Relaxed point defects in Ni3Ga3Si4 (Im-3m)

Each is one defect in a periodic cell, named by the atoms that it adds and removes. Nearby atoms may have rearranged, and its site needn't be the most stable one. Unless it was free, the lattice is the bulk crystal's, which may come from another functional.

One interstitial H atom (Ga6HNi6Si8), relaxed in r2SCAN with the lattice free:
21
Lattice="-4.1063 -4.1063 4.0626 4.0626 -4.1063 -4.1063 4.1063 -4.0627 4.1063" pbc="T T T"
Si 2.708 -5.446 -2.744
Ni 4.059 -4.095 -1.422
Ni 5.461 -8.15 -0.02
Ga 4.064 -6.123 -0.025
Ga 2.031 -4.09 -0.025
Ni 0.004 -2.693 -0.02
Si 1.122 -7.032 1.098
Si 6.783 -6.799 1.331
Si 1.354 -1.371 1.331
Ga 4.064 -8.155 2.008
H 2.031 -6.123 2.008
Ga -0.001 -4.09 2.008
Si 2.708 -10.874 2.685
Si -2.72 -5.446 2.685
Si 2.941 -5.213 2.917
Ni 4.059 -9.552 4.035
Ga 2.031 -8.155 4.04
Ga -0.001 -6.123 4.04
Ni -1.398 -4.095 4.035
Ni 0.004 -8.15 5.437
Si 1.354 -6.799 6.759
